Relaxed structures from a DFT study of the aqueous cleavage of the Y-O bond of YF2(H2O)-OY(OH)2(H2O) (a cluster model of Y2O3) by HF with H3O⁺; 3 further explicit waters, its parts already together

They can include metastable forms and fragments. Learned potentials proposed many of the starting structures.

The reactants' complex (3 F, 16 H, 9 O and 2 Y atoms, charge +1, singlet), relaxed in B3LYP-D4 in a continuum of water:
30
pbc="F F F"
O 0.57 3.307 -1.094
Y 0.859 1.064 -1.816
O 1.85 -1.026 -2.097
O 1.967 0.994 0.291
O -1.114 0.367 -1.147
Y -1.608 -0.576 0.849
O 0.711 -1.218 1.304
F -1.251 1.174 2.035
F -3.701 -0.505 0.713
F 1.119 -2.887 -0.559
O -1.911 -1.974 2.794
O 0.833 1.582 -3.84
O 0.555 2.981 1.56
O -1.438 -2.638 -0.389
H 0.475 3.378 -0.107
H 2.006 -1.372 -2.988
H 1.641 0.182 0.753
H 1.667 1.74 0.861
H 0.945 -1.528 2.192
H 0.973 -1.944 0.653
H -0.134 3.844 -1.489
H -1.293 -2.704 2.958
H -2.792 -2.322 3.004
H -1.797 0.26 -1.827
H 1.093 1.96 -4.686
H 1.575 -1.809 -1.513
H -0.174 2.359 1.828
H 0.688 3.601 2.292
H -0.471 -2.859 -0.529
H -1.845 -3.43 -0.005

The products' complex (3 F, 16 H, 9 O and 2 Y atoms, charge +1, singlet), relaxed in B3LYP-D4 in a continuum of water:
30
pbc="F F F"
O 0.673 0.182 -2.598
Y -0.601 0.993 -0.698
O -2.487 1.245 -2.18
O -0.41 3.235 -1.488
O 1.32 1.362 0.28
Y 0.712 -1.83 2.437
O -1.169 -1.298 -0.741
F 1.792 -2.655 0.776
F -1.132 -2.502 1.572
F 1.149 -2.976 4.124
O 2.203 -0.039 2.19
O -1.739 1.141 1.162
O 1.17 -2.345 -1.747
O -0.703 -0.082 3.15
H 1.446 0.715 -2.843
H -2.468 1.879 -2.915
H 0.076 3.884 -0.954
H -1.168 3.711 -1.865
H -1.264 -1.748 0.14
H -0.487 -1.829 -1.215
H 1.015 -0.728 -2.409
H 1.872 0.575 1.416
H 2.317 0.534 2.964
H 2.065 1.722 -0.221
H -2.701 1.048 1.187
H -2.886 0.436 -2.541
H 1.492 -2.51 -0.821
H 1.364 -3.144 -2.258
H -1.145 0.435 2.37
H -0.308 0.589 3.727

An intermediate (3 F, 16 H, 9 O and 2 Y atoms, charge +1, singlet), relaxed in B3LYP-D4 in a continuum of water:
30
pbc="F F F"
O 0.174 0.184 -2.705
Y -0.945 0.911 -0.687
O -2.623 1.554 -2.274
O -0.083 3.088 -1.145
O 0.916 0.464 0.414
Y 0.97 -1.273 1.939
O -1.565 -1.374 -0.725
F 1.909 -2.474 0.399
F -0.894 -2.33 1.587
F 1.509 -2.244 3.751
O 3.043 -0.097 2.462
O -2.012 1.247 1.17
O 0.734 -2.34 -1.945
O -0.461 0.31 3.041
H 0.92 0.721 -3.014
H -2.406 1.683 -3.211
H -0.674 3.788 -1.469
H 0.507 3.514 -0.502
H -1.436 -1.77 0.182
H -0.92 -1.869 -1.281
H 0.526 -0.733 -2.564
H 3.754 -0.522 2.967
H 3.482 0.455 1.796
H 1.756 0.609 -0.044
H -2.956 1.161 1.361
H -3.298 2.218 -2.061
H 1.24 -2.444 -1.094
H 0.948 -3.107 -2.495
H -0.989 -0.027 3.781
H -1.124 0.695 2.369
